Relaxed point defects in Ba2PCl (R-3m)

Each is one defect in a periodic cell, named by the atoms that it adds and removes. Nearby atoms may have rearranged, and its site needn't be the most stable one. Unless it was free, the lattice is the bulk crystal's, which may come from another functional.

One Cl vacancy (Ba24Cl11P12, charge -1), relaxed in r2SCAN:
47
Lattice="-9.3266 2.6923 -7.5565 -2.3316 -9.4232 -7.5565 -11.6582 1.3462 7.5565" pbc="T T T"
P -11.647 -6.724 -15.064
Cl -11.662 -4.024 -11.339
Ba -11.663 -6.731 -9.288
Ba -6.988 -6.735 -9.262
Ba -13.983 -2.685 -9.259
Ba -9.33 -2.68 -9.263
P -13.992 -5.381 -7.595
P -9.339 -5.387 -7.615
P -4.678 -5.39 -7.562
P -7.007 -1.351 -7.559
P -11.647 -1.335 -7.562
P -18.653 -5.382 -7.524
Ba -4.673 -8.067 -5.86
Ba -7.028 -4.055 -5.869
Ba -16.311 -4.039 -5.865
Ba -13.987 0.005 -5.88
Ba -9.325 -0.008 -5.858
Ba -9.366 -8.057 -5.85
Ba -11.663 -4.077 -5.848
Ba -20.982 -4.033 -5.831
Cl -16.389 -6.718 -3.791
Cl -6.926 -6.741 -3.773
Cl -18.62 -2.671 -3.775
Cl -4.665 -2.69 -3.783
Cl -14.017 -2.631 -3.782
Cl -9.302 -2.627 -3.773
Cl -16.296 1.294 -3.783
Cl -11.691 1.33 -3.788
Cl -6.994 1.338 -3.781
Ba -13.951 -5.399 -1.714
Ba -9.367 -5.404 -1.713
Ba -11.664 -1.352 -1.697
Ba -16.325 -1.346 -1.684
Ba -6.987 -1.339 -1.701
Ba -2.3 -1.325 -1.697
Ba -18.648 2.737 -1.716
Ba -14.002 2.699 -1.696
P -11.659 -4.033 0.028
P -6.992 -4.035 -0.023
P -13.996 0.002 0.016
P -9.327 0 -0.035
P -4.65 0.011 -0.005
Ba -14 -2.694 1.693
Ba -9.324 -2.681 1.69
Ba -16.33 1.345 1.696
Ba -11.621 1.371 1.707
Cl -11.685 -1.407 3.766

One P vacancy (Ba24Cl12P11, charge +3), relaxed in r2SCAN:
47
Lattice="-9.3266 2.6923 -7.5565 -2.3316 -9.4232 -7.5565 -11.6582 1.3462 7.5565" pbc="T T T"
Cl -11.657 -4.138 -11.431
Ba -11.652 -6.732 -9.266
Ba -6.987 -6.745 -9.289
Ba -9.333 -2.687 -9.289
Ba -14.006 -2.715 -9.241
P -18.744 -5.396 -7.552
P -13.991 -5.381 -7.561
P -9.303 -5.376 -7.579
P -16.319 -1.35 -7.559
P -11.603 -1.273 -7.568
Ba -9.36 -8.057 -5.888
Ba -11.654 -4.085 -5.889
Ba -16.294 -4.037 -5.878
Ba -7.004 -4.05 -5.898
Ba -13.98 0 -5.854
Ba -4.901 -7.952 -5.699
Ba -20.739 -3.901 -5.693
Ba -9.333 -0.278 -5.699
Cl -11.574 1.39 -3.861
Cl -7.079 1.39 -3.876
Cl -7.033 -6.71 -3.771
Cl -18.596 -2.664 -3.765
Cl -9.322 -2.744 -3.771
Cl -4.716 -2.727 -3.797
Cl -13.99 -2.648 -3.791
Cl -16.28 1.319 -3.792
Cl -16.232 -6.782 -3.688
Cl -11.732 -6.781 -3.706
Ba -13.977 -5.115 -1.865
Ba -2.573 -1.49 -1.869
Ba -18.411 2.56 -1.863
Ba -9.332 -5.391 -1.707
Ba -7.019 -1.356 -1.684
Ba -16.307 -1.343 -1.666
Ba -11.658 -1.308 -1.673
Ba -13.953 2.667 -1.673
P -16.269 -4.127 -0.004
P -11.709 -4.118 0.005
P -14.009 -0.016 0.017
P -9.322 -0.01 -0.001
P -4.569 0.005 -0.01
P -18.7 0.08 -0.003
Ba -13.98 -2.705 1.727
Ba -9.306 -2.678 1.678
Ba -11.661 1.342 1.702
Ba -16.324 1.353 1.726
Cl -11.656 -1.25 3.869

One P vacancy (Ba24Cl12P11, charge +1), relaxed in r2SCAN:
47
Lattice="-9.3266 2.6923 -7.5565 -2.3316 -9.4232 -7.5565 -11.6582 1.3462 7.5565" pbc="T T T"
Cl -11.651 -4.035 -11.351
Ba -11.653 -6.735 -9.27
Ba -7.001 -6.736 -9.272
Ba -13.987 -2.697 -9.254
Ba -9.33 -2.703 -9.272
P -18.696 -5.389 -7.565
P -13.989 -5.384 -7.561
P -9.323 -5.386 -7.563
P -11.631 -1.31 -7.554
Ba -9.334 -8.075 -5.869
Ba -11.657 -4.053 -5.867
Ba -16.318 -4.045 -5.865
Ba -7.001 -4.047 -5.871
Ba -4.694 -8.06 -5.85
Ba -20.949 -4.024 -5.846
Ba -13.994 -0.009 -5.847
Ba -9.323 -0.042 -5.846
Cl -16.323 -6.735 -3.77
Cl -11.655 -6.732 -3.773
Cl -6.968 -6.745 -3.791
Cl -18.669 -2.704 -3.786
Cl -13.993 -2.722 -3.771
Cl -9.319 -2.671 -3.791
Cl -4.644 -2.685 -3.777
Cl -11.657 1.34 -3.792
Cl -6.986 1.345 -3.793
Cl -16.345 1.351 -3.772
Ba -9.317 -5.384 -1.715
Ba -13.988 -5.35 -1.715
Ba -2.362 -1.368 -1.717
Ba -16.309 -1.346 -1.692
Ba -11.656 -1.339 -1.694
Ba -6.994 -1.347 -1.697
Ba -18.618 2.669 -1.713
Ba -13.978 2.683 -1.694
P -16.301 -4.074 -0.004
P -11.679 -4.083 -0.009
P -6.993 -4.042 -0.003
P -18.669 0.028 -0.004
P -13.99 -0.004 -0.001
P -9.323 -0.007 -0.001
P -4.615 -0.004 0.003
Ba -13.982 -2.689 1.708
Ba -9.327 -2.694 1.69
Ba -16.31 1.344 1.709
Ba -11.659 1.341 1.707
Cl -11.663 -1.353 3.789

One P vacancy (Ba24Cl12P11, charge +2, atomic moments summing to 0.2 μB), relaxed in r2SCAN:
47
Lattice="-9.3266 2.6923 -7.5565 -2.3316 -9.4232 -7.5565 -11.6582 1.3462 7.5565" pbc="T T T"
Cl -11.651 -4.086 -11.386
Ba -11.653 -6.734 -9.261
Ba -7.001 -6.74 -9.277
Ba -9.334 -2.701 -9.277
Ba -13.993 -2.707 -9.246
P -18.717 -5.39 -7.566
P -13.99 -5.382 -7.561
P -9.313 -5.381 -7.561
P -16.319 -1.35 -7.56
P -11.622 -1.294 -7.554
Ba -9.348 -8.071 -5.874
Ba -11.659 -4.068 -5.874
Ba -16.307 -4.044 -5.873
Ba -7 -4.046 -5.878
Ba -4.775 -8.014 -5.789
Ba -20.865 -3.974 -5.791
Ba -9.325 -0.137 -5.789
Ba -13.995 -0.008 -5.844
Cl -6.971 -6.738 -3.798
Cl -18.665 -2.703 -3.794
Cl -13.996 -2.715 -3.764
Cl -9.316 -2.677 -3.798
Cl -4.648 -2.687 -3.769
Cl -16.34 1.346 -3.765
Cl -11.619 1.363 -3.82
Cl -7.03 1.368 -3.83
Cl -16.282 -6.761 -3.733
Cl -11.692 -6.756 -3.743
Ba -13.986 -5.255 -1.774
Ba -2.447 -1.418 -1.771
Ba -18.537 2.622 -1.773
Ba -9.317 -5.384 -1.719
Ba -16.312 -1.345 -1.685
Ba -11.653 -1.324 -1.689
Ba -7.005 -1.348 -1.689
Ba -13.964 2.679 -1.689
P -16.289 -4.093 -0.003
P -11.69 -4.097 -0.009
P -18.681 0.048 -0.003
P -14 -0.01 -0.003
P -9.322 -0.01 -0.002
P -4.595 -0.002 0.003
Ba -13.978 -2.691 1.714
Ba -9.319 -2.685 1.683
Ba -16.31 1.348 1.714
Ba -11.659 1.342 1.697
Cl -11.661 -1.305 3.823

One Ba vacancy (Ba23Cl12P12, charge -2), relaxed in r2SCAN:
47
Lattice="-9.3266 2.6923 -7.5565 -2.3316 -9.4232 -7.5565 -11.6582 1.3462 7.5565" pbc="T T T"
Cl -11.642 -3.83 -11.435
Ba -7.072 -6.716 -9.212
Ba -13.958 -2.767 -9.24
Ba -9.351 -2.774 -9.211
P -18.688 -5.372 -7.598
P -11.649 -1.345 -7.541
P -14.132 -5.299 -7.438
P -9.172 -5.302 -7.395
Ba -9.398 -8.042 -5.946
Ba -11.66 -4.124 -5.947
Ba -14.019 -0.02 -5.879
Ba -4.654 -8.088 -5.822
Ba -21.026 -4.066 -5.841
Ba -16.378 -4.022 -5.832
Ba -6.922 -4.001 -5.804
Ba -9.328 0.008 -5.823
Cl -11.827 1.245 -3.88
Cl -6.802 1.249 -3.879
Cl -16.326 -6.754 -3.757
Cl -11.664 -6.738 -3.799
Cl -6.945 -6.74 -3.765
Cl -14.016 -2.689 -3.761
Cl -9.303 -2.651 -3.765
Cl -4.586 -2.654 -3.771
Cl -16.327 1.315 -3.764
Cl -18.715 -2.733 -3.728
Ba -14.001 -5.385 -1.723
Ba -9.324 -5.389 -1.732
Ba -2.339 -1.355 -1.692
Ba -16.303 -1.339 -1.699
Ba -11.581 -1.298 -1.714
Ba -7.041 -1.289 -1.683
Ba -18.656 2.676 -1.724
Ba -13.906 2.729 -1.716
P -13.961 0.013 -0.054
P -11.658 -4.081 -0.041
P -7.014 -4.054 -0.047
P -16.292 -4.044 -0.01
P -18.641 0.021 -0.01
P -4.656 0.003 0.014
P -0.007 -0.009 -0.008
P -9.318 -0.172 0.119
Ba -11.584 1.386 1.586
Ba -9.336 -2.756 1.725
Ba -13.94 -2.671 1.659
Ba -16.276 1.371 1.658
Cl -11.678 -1.346 3.801

One Ba vacancy (Ba23Cl12P12, charge -1, atomic moments summing to 0.4 μB), relaxed in r2SCAN:
47
Lattice="-9.3266 2.6923 -7.5565 -2.3316 -9.4232 -7.5565 -11.6582 1.3462 7.5565" pbc="T T T"
Cl -11.632 -3.822 -11.431
Ba -7.031 -6.768 -9.251
Ba -13.951 -2.739 -9.254
Ba -9.373 -2.713 -9.25
P -18.678 -5.382 -7.604
P -4.68 -5.392 -7.568
P -7.004 -1.364 -7.57
P -11.641 -1.342 -7.536
P -14.093 -5.272 -7.433
P -9.252 -5.347 -7.402
Ba -9.352 -8.132 -5.856
Ba -11.716 -4.042 -5.858
Ba -14.019 -0.021 -5.877
Ba -4.632 -8.094 -5.811
Ba -21.027 -4.067 -5.846
Ba -16.385 -4.023 -5.833
Ba -6.935 -4.008 -5.816
Ba -9.321 0.029 -5.811
Cl -11.832 1.243 -3.873
Cl -6.79 1.254 -3.876
Cl -16.32 -6.759 -3.773
Cl -11.661 -6.736 -3.798
Cl -6.958 -6.732 -3.782
Cl -14.011 -2.683 -3.753
Cl -9.304 -2.667 -3.782
Cl -4.633 -2.68 -3.784
Cl -16.32 1.316 -3.755
Cl -18.709 -2.731 -3.73
Ba -14.008 -5.39 -1.723
Ba -9.323 -5.388 -1.726
Ba -16.299 -1.338 -1.704
Ba -11.58 -1.299 -1.716
Ba -7.011 -1.295 -1.699
Ba -2.329 -1.35 -1.699
Ba -18.662 2.674 -1.722
Ba -13.907 2.731 -1.715
P -13.947 0.022 -0.054
P -11.664 -4.067 -0.049
P -7.011 -4.051 -0.043
P -4.647 0.007 0.019
P -9.276 -0.151 0.124
Ba -11.568 1.396 1.581
Ba -9.343 -2.763 1.725
Ba -13.953 -2.671 1.653
Ba -16.281 1.361 1.653
Cl -11.679 -1.339 3.785
P -11.665 1.338 7.541

One interstitial Cl atom (Ba24Cl13P12, charge -1), relaxed in r2SCAN:
49
Lattice="-9.3266 2.6923 -7.5565 -2.3316 -9.4232 -7.5565 -11.6582 1.3462 7.5565" pbc="T T T"
P -11.611 -6.707 -15.028
Cl -11.638 -4.001 -11.351
Ba -11.664 -6.737 -9.3
Ba -6.997 -6.736 -9.23
Ba -13.966 -2.682 -9.241
Ba -9.331 -2.697 -9.228
P -18.63 -5.367 -7.595
P -13.995 -5.412 -7.605
P -9.379 -5.42 -7.571
P -16.281 -1.324 -7.551
P -4.667 -5.374 -7.538
P -11.651 -1.384 -7.462
P -6.986 -1.358 -7.541
Ba -9.386 -8.08 -5.851
Ba -11.687 -4.094 -5.852
Ba -7.04 -4.066 -5.896
Ba -20.935 -4.012 -5.858
Ba -16.308 -4.021 -5.914
Ba -4.649 -8.028 -5.81
Ba -14.007 -0.013 -5.781
Ba -9.274 -0.018 -5.811
Cl -11.69 -6.752 -3.781
Cl -7.025 -6.728 -3.803
Cl -18.687 -2.714 -3.794
Cl -13.98 -2.739 -3.816
Cl -9.335 -2.723 -3.804
Cl -6.951 1.341 -3.794
Cl -16.354 1.375 -3.816
Cl -11.597 1.379 -3.829
Cl -16.317 -6.222 -3.694
Cl -5.116 -2.957 -3.699
Ba -16.369 -1.376 -1.781
Ba -11.635 -1.368 -1.803
Ba -13.994 2.72 -1.803
Ba -13.989 -5.383 -1.676
Ba -9.298 -5.368 -1.712
Ba -6.972 -1.336 -1.685
Ba -18.65 2.689 -1.677
Ba -2.315 -1.342 -1.441
P -14.002 -0.008 -0.352
P -11.631 -4.03 -0.038
P -9.35 0.005 -0.047
P -4.689 0.023 0.094
Ba -9.303 -2.693 1.643
Ba -13.975 -2.633 1.626
Ba -16.264 1.328 1.624
Ba -11.725 1.306 1.617
Cl -14.002 -0.005 3.179
Cl -11.219 -1.6 3.863

One interstitial P atom (Ba24Cl12P13, charge +1), relaxed in r2SCAN:
49
Lattice="-9.3266 2.6923 -7.5565 -2.3316 -9.4232 -7.5565 -11.6582 1.3462 7.5565" pbc="T T T"
Cl -11.666 -4.193 -11.272
Ba -9.418 -2.691 -9.253
Ba -11.669 -6.765 -9.213
Ba -7.011 -6.661 -9.234
Ba -14.027 -2.696 -9.228
P -2.393 -9.319 -7.556
P -18.624 -5.471 -7.578
P -14.041 -5.476 -7.549
P -9.295 -5.35 -7.529
P -16.313 -1.352 -7.497
P -11.707 -1.334 -7.549
Ba -20.935 -4.139 -5.896
Ba -16.327 -4.087 -5.851
Ba -11.698 -4.034 -5.868
Ba -6.991 -3.84 -5.867
Ba -9.396 0.06 -5.886
Ba -9.353 -8.019 -5.843
Ba -4.656 -8.029 -5.819
Ba -13.986 0.033 -5.847
Cl -6.975 -6.791 -3.761
Cl -16.352 -6.725 -3.767
Cl -11.736 -6.71 -3.831
Cl -18.771 -2.729 -3.834
Cl -13.992 -2.678 -3.817
Cl -9.316 -2.674 -3.787
Cl -11.676 1.395 -3.772
Cl -16.339 1.459 -3.837
Cl -6.953 1.357 -3.746
Cl -4.824 -2.633 -3.427
Ba -16.568 -1.198 -2.042
Ba -9.219 -5.432 -1.728
Ba -13.919 -5.345 -1.74
Ba -11.613 -1.451 -1.736
Ba -2.386 -1.302 -1.689
Ba -14.017 2.641 -1.703
Ba -18.712 2.788 -1.736
Ba -7.019 -1.303 -1.615
P -11.537 -4.128 -0.077
P -18.84 0.122 -0.149
P -16.112 -3.728 -0.026
P -14.121 -0.37 -0.036
P -9.418 0.001 0.042
P -4.646 0.116 0.047
P -15.735 -1.678 0.76
Ba -9.278 -2.701 1.684
Ba -16.463 1.236 1.683
Ba -11.706 1.31 1.733
Ba -13.5 -3.012 1.997
Cl -11.592 -1.281 3.818

One interstitial P atom (Ba24Cl12P13, charge +3), relaxed in r2SCAN:
49
Lattice="-9.3266 2.6923 -7.5565 -2.3316 -9.4232 -7.5565 -11.6582 1.3462 7.5565" pbc="T T T"
Cl -11.802 -3.946 -11.309
Ba -11.736 -6.777 -9.282
Ba -6.958 -6.764 -9.313
Ba -13.987 -2.651 -9.302
Ba -9.337 -2.643 -9.313
P -14.113 -5.379 -7.653
P -9.34 -5.392 -7.739
P -11.604 -1.248 -7.62
P -22.86 -5.121 -7.454
P -19.104 -5.118 -7.46
Ba -9.34 -8.085 -5.996
Ba -7.013 -4.055 -5.994
Ba -11.674 -4.042 -5.998
Ba -4.637 -8.007 -5.909
Ba -16.342 -3.967 -5.93
Ba -13.964 0.013 -5.928
Ba -9.256 -0.014 -5.907
Ba -20.99 -4.041 -5.053
Cl -11.659 -6.731 -4.11
Cl -16.347 -6.733 -3.887
Cl -6.981 -6.745 -3.89
Cl -13.992 -2.709 -3.881
Cl -9.335 -2.679 -3.893
Cl -4.578 -2.642 -3.885
Cl -16.334 1.351 -3.88
Cl -18.518 -2.612 -3.763
Cl -6.989 1.178 -3.755
Cl -11.69 1.325 -3.809
Ba -14.095 -5.332 -1.958
Ba -9.2 -5.313 -1.952
Ba -18.659 2.574 -1.959
Ba -2.339 -1.351 -1.82
Ba -16.306 -1.342 -1.786
Ba -11.667 -1.331 -1.827
Ba -13.974 2.675 -1.83
Ba -6.959 -1.36 -1.749
P -11.655 -6.728 -0.503
P -16.274 -4.051 -0.097
P -7.023 -4.05 -0.086
P -9.382 -0.112 -0.095
P -18.638 0.044 -0.093
P -13.991 0.002 -0.117
P -4.553 -0.004 -0.062
P -11.653 -4.561 0.097
Ba -14.039 -2.71 1.621
Ba -9.277 -2.745 1.631
Ba -16.36 1.313 1.622
Ba -11.672 1.338 1.616
Cl -11.672 -1.367 3.672

One interstitial P atom (Ba24Cl12P13, charge -1), relaxed in r2SCAN:
49
Lattice="-9.3266 2.6923 -7.5565 -2.3316 -9.4232 -7.5565 -11.6582 1.3462 7.5565" pbc="T T T"
Cl -11.541 -4.066 -11.21
Ba -7.465 -6.973 -9.513
Ba -11.776 -6.7 -9.255
Ba -13.971 -2.653 -9.318
Ba -9.266 -2.724 -9.229
P -5.308 -5.72 -8.252
P -9.45 -5.417 -7.562
P -11.661 -1.319 -7.616
P -2.347 -9.359 -7.523
P -14.02 -5.297 -7.528
P -16.284 -1.374 -7.529
P -6.975 -1.343 -7.523
P -18.649 -5.352 -7.436
Ba -4.754 -7.954 -5.949
Ba -6.962 -4.129 -5.946
Ba -11.661 -3.982 -5.857
Ba -13.97 0.013 -5.858
Ba -9.374 0.004 -5.91
Ba -9.358 -8.066 -5.829
Ba -21.038 -3.944 -5.819
Ba -16.336 -4.016 -5.742
Cl -7.27 1.221 -3.874
Cl -16.32 -6.819 -3.835
Cl -7.035 -6.723 -3.775
Cl -9.333 -2.724 -3.796
Cl -18.757 -2.601 -3.837
Cl -11.717 1.397 -3.796
Cl -11.643 -6.646 -3.702
Cl -13.953 -2.645 -3.719
Cl -4.653 -2.535 -3.655
Cl -16.267 1.36 -3.703
Ba -7.056 -1.421 -1.696
Ba -11.624 -1.298 -1.67
Ba -2.352 -1.236 -1.672
Ba -9.321 -5.379 -1.638
Ba -14.009 2.741 -1.64
Ba -18.606 2.751 -1.583
Ba -14.037 -5.227 -1.538
Ba -16.235 -1.414 -1.538
P -9.326 0.033 0.026
P -4.775 -0.046 -0.009
P -11.541 -3.946 0.064
P -13.874 0.103 0.066
P -15.684 -3.638 0.787
Ba -16.291 1.298 1.737
Ba -9.203 -2.661 1.751
Ba -11.594 1.481 1.754
Ba -13.507 -2.383 2.021
Cl -11.379 -1.147 3.933

One interstitial P atom (Ba24Cl12P13, charge +2, atomic moments summing to 0.5 μB), relaxed in r2SCAN:
49
Lattice="-9.3266 2.6923 -7.5565 -2.3316 -9.4232 -7.5565 -11.6582 1.3462 7.5565" pbc="T T T"
Cl -11.653 -4.159 -11.285
Ba -11.672 -6.758 -9.221
Ba -7.028 -6.68 -9.228
Ba -14.011 -2.688 -9.218
Ba -9.395 -2.722 -9.243
P -18.629 -5.467 -7.574
P -14.042 -5.475 -7.552
P -2.377 -9.343 -7.547
P -9.296 -5.354 -7.523
P -16.315 -1.349 -7.488
P -11.656 -1.34 -7.544
Ba -20.945 -4.126 -5.885
Ba -16.326 -4.085 -5.857
Ba -11.695 -4.041 -5.867
Ba -13.962 0.033 -5.866
Ba -9.369 0.038 -5.873
Ba -4.663 -8.073 -5.804
Ba -9.356 -8.026 -5.849
Ba -7.038 -3.916 -5.801
Cl -6.974 -6.773 -3.759
Cl -16.352 -6.715 -3.756
Cl -11.743 -6.724 -3.808
Cl -18.779 -2.746 -3.834
Cl -13.995 -2.683 -3.816
Cl -9.33 -2.668 -3.773
Cl -11.663 1.378 -3.78
Cl -16.326 1.474 -3.842
Cl -6.953 1.359 -3.739
Cl -4.789 -2.646 -3.442
Ba -16.525 -1.228 -2.215
Ba -13.915 -5.36 -1.739
Ba -9.237 -5.422 -1.707
Ba -11.622 -1.446 -1.742
Ba -2.378 -1.311 -1.685
Ba -14.016 2.669 -1.709
Ba -18.681 2.778 -1.726
Ba -7.005 -1.308 -1.617
P -14.213 -0.372 -0.053
P -18.682 0.028 -0.132
P -11.585 -4.099 -0.041
P -16.145 -3.658 -0.049
P -9.441 0.002 0.032
P -4.64 0.116 0.049
P -15.864 -1.612 0.687
Ba -9.291 -2.684 1.679
Ba -16.425 1.312 1.749
Ba -11.692 1.336 1.746
Ba -13.565 -2.961 1.994
Cl -11.589 -1.307 3.825

One interstitial Ba atom (Ba25Cl12P12, charge +1, atomic moments summing to 0.3 μB), relaxed in r2SCAN:
49
Lattice="-9.3266 2.6923 -7.5565 -2.3316 -9.4232 -7.5565 -11.6582 1.3462 7.5565" pbc="T T T"
Cl -11.556 -4.072 -11.343
Ba -11.742 -6.785 -9.323
Ba -13.947 -2.733 -9.267
Ba -7.01 -6.73 -9.246
Ba -9.328 -2.713 -9.241
P -18.637 -5.275 -7.69
P -9.467 -5.47 -7.624
P -14.043 -5.436 -7.59
P -23.27 -5.361 -7.519
P -4.675 -5.363 -7.539
P -11.615 -1.365 -7.544
P -6.985 -1.374 -7.53
Ba -9.407 -8.161 -5.888
Ba -11.768 -4.07 -5.888
Ba -20.944 -4.021 -5.899
Ba -16.284 -3.968 -5.916
Ba -13.959 0.014 -5.907
Ba -4.659 -8.07 -5.836
Ba -7.478 -4.325 -5.798
Ba -9.319 -0.002 -5.833
Cl -11.693 -6.756 -3.801
Cl -7.04 -6.822 -3.805
Cl -16.312 -6.644 -3.756
Cl -18.671 -2.702 -3.816
Cl -14.002 -2.693 -3.805
Cl -9.42 -2.687 -3.808
Cl -16.322 1.324 -3.809
Cl -11.704 1.316 -3.801
Cl -6.972 1.439 -3.788
Cl -4.601 -2.663 -3.254
Ba -16.341 -1.359 -1.982
Ba -9.25 -5.342 -1.812
Ba -13.979 -5.406 -1.721
Ba -11.677 -1.345 -1.743
Ba -7.006 -1.295 -1.71
Ba -18.662 2.706 -1.719
Ba -13.993 2.667 -1.744
Ba -2.269 -1.314 -1.636
P -11.554 -4.086 -0.13
P -6.958 -4.02 -0.048
P -14.015 -0.025 0.04
P -9.393 -0.027 -0.031
P -4.654 0.041 0.011
Ba -16.335 -1.356 1.373
Ba -9.245 -2.7 1.638
Ba -13.501 -2.937 1.742
Ba -11.665 1.339 1.708
Ba -16.28 1.889 1.736
Cl -11.579 -1.39 3.801

Cl in place of one Ba atom (Ba23Cl13P12, charge +1, atomic moments summing to 0.9 μB), relaxed in r2SCAN:
48
Lattice="-9.3266 2.6923 -7.5565 -2.3316 -9.4232 -7.5565 -11.6582 1.3462 7.5565" pbc="T T T"
Cl -11.662 -3.849 -11.425
Ba -6.961 -6.813 -9.34
Ba -13.979 -2.685 -9.326
Ba -9.38 -2.623 -9.339
Cl -10.993 -6.344 -7.946
P -18.65 -5.384 -7.609
P -4.721 -5.397 -7.593
P -11.671 -1.379 -7.578
P -7.035 -1.388 -7.593
P -14.175 -5.302 -7.462
P -9.163 -5.292 -7.46
Ba -9.313 -8.128 -5.863
Ba -11.694 -4.001 -5.862
Ba -14.019 -0.016 -5.896
Ba -4.644 -8.099 -5.826
Ba -21.051 -4.077 -5.845
Ba -16.434 -3.994 -5.831
Ba -6.899 -3.982 -5.796
Ba -9.336 0.029 -5.825
Cl -11.665 -6.734 -3.865
Cl -11.832 1.247 -3.881
Cl -6.834 1.249 -3.868
Cl -16.319 -6.761 -3.809
Cl -7.004 -6.748 -3.818
Cl -18.69 -2.714 -3.791
Cl -14 -2.717 -3.819
Cl -9.345 -2.692 -3.819
Cl -4.681 -2.704 -3.809
Cl -16.347 1.35 -3.821
Ba -9.347 -5.397 -1.756
Ba -11.699 -1.34 -1.798
Ba -6.983 -1.341 -1.771
Ba -14.005 2.654 -1.798
Ba -14.006 -5.396 -1.73
Ba -16.344 -1.358 -1.73
Ba -2.333 -1.347 -1.714
Ba -18.671 2.686 -1.73
P -7.019 -4.052 -0.058
P -11.656 -4.036 -0.052
P -13.974 0.01 -0.066
P -4.699 0.005 -0.022
P -9.347 -0.203 0.092
Ba -13.982 -2.695 1.637
Ba -16.321 1.355 1.637
Ba -9.345 -2.812 1.725
Ba -11.692 1.326 1.659
Cl -11.684 -1.331 3.748
P -11.677 1.336 7.516

Cl in place of one Ba atom (Ba23Cl13P12, charge -1), loosely relaxed in r2SCAN:
48
Lattice="-9.3266 2.6923 -7.5565 -2.3316 -9.4232 -7.5565 -11.6582 1.3462 7.5565" pbc="T T T"
Cl -11.641 -3.837 -11.447
Ba -6.968 -6.816 -9.313
Ba -13.99 -2.789 -9.264
Ba -9.379 -2.662 -9.285
Cl -10.917 -6.149 -7.971
P -18.723 -5.386 -7.638
P -4.704 -5.396 -7.596
P -11.663 -1.373 -7.557
P -7.022 -1.367 -7.592
P -14.221 -5.288 -7.433
P -9.02 -5.252 -7.394
Ba -9.421 -8.147 -5.949
Ba -21.053 -4.077 -5.877
Ba -11.762 -4.047 -5.897
Ba -14.051 -0.027 -5.905
Ba -4.664 -8.105 -5.834
Ba -16.443 -4.013 -5.848
Ba -6.851 -3.951 -5.767
Ba -9.345 0.024 -5.827
Cl -11.67 -6.739 -3.857
Cl -11.845 1.239 -3.919
Cl -6.809 1.255 -3.892
Cl -16.362 -6.778 -3.775
Cl -6.973 -6.737 -3.815
Cl -14.019 -2.714 -3.806
Cl -9.327 -2.677 -3.819
Cl -4.646 -2.688 -3.812
Cl -16.354 1.341 -3.813
Cl -18.773 -2.763 -3.724
Ba -9.34 -5.401 -1.761
Ba -18.681 2.677 -1.751
Ba -14.018 -5.405 -1.749
Ba -2.364 -1.373 -1.713
Ba -16.321 -1.341 -1.737
Ba -11.6 -1.304 -1.741
Ba -7.073 -1.314 -1.714
Ba -13.927 2.719 -1.741
P -11.693 -4.102 -0.088
P -7.025 -4.066 -0.074
P -13.987 -0.001 -0.087
P -4.688 -0.001 -0.012
P -0.045 -0.025 -0.047
P -9.346 -0.251 0.104
Ba -11.586 1.38 1.53
Ba -13.951 -2.683 1.618
Ba -16.289 1.373 1.618
Ba -9.361 -2.812 1.699
Cl -11.714 -1.383 3.791

Cl in place of one Ba atom (Ba23Cl13P12, charge -3), loosely relaxed in r2SCAN:
48
Lattice="-9.3266 2.6923 -7.5565 -2.3316 -9.4232 -7.5565 -11.6582 1.3462 7.5565" pbc="T T T"
Cl -11.674 -6.716 -11.529
Cl -11.612 -3.4 -11.264
Ba -13.953 -2.774 -9.169
Ba -7.065 -6.727 -9.119
Ba -9.349 -2.746 -9.108
P -18.713 -5.375 -7.572
P -11.659 -1.322 -7.443
P -14.135 -5.287 -7.334
P -9.166 -5.293 -7.293
Ba -9.382 -8.051 -5.878
Ba -11.656 -4.102 -5.868
Ba -14.09 -0.057 -5.873
Ba -4.553 -8.14 -5.766
Ba -21.14 -4.12 -5.794
Ba -16.427 -4.029 -5.782
Ba -9.324 0.143 -5.751
Ba -6.898 -3.987 -5.737
Cl -11.632 -6.724 -3.779
Cl -16.344 -6.733 -3.738
Cl -6.913 -6.745 -3.72
Cl -18.734 -2.737 -3.659
Cl -14.073 -2.687 -3.725
Cl -4.611 -2.667 -3.731
Cl -9.301 -2.626 -3.722
Cl -12.192 1.042 -3.745
Cl -6.458 1.062 -3.721
Cl -16.362 1.276 -3.728
Ba -14.023 -5.367 -1.743
Ba -9.351 -5.402 -1.702
Ba -2.375 -1.379 -1.69
Ba -11.565 -1.287 -1.664
Ba -18.651 2.655 -1.735
Ba -13.885 2.75 -1.654
Ba -16.302 -1.331 -1.648
Ba -7.047 -1.289 -1.621
P -11.681 -4.095 -0.025
P -7.063 -4.084 -0.021
P -16.277 -4.034 0.036
P -18.622 0.04 0.048
P -13.931 0.035 -0.016
P -4.645 -0.018 0.099
P -9.316 -0.18 0.206
Ba -13.934 -2.625 1.647
Ba -16.231 1.363 1.659
Ba -11.575 1.388 1.658
Ba -9.371 -2.793 1.769
Cl -11.665 -1.357 3.813
P -11.673 1.338 7.321
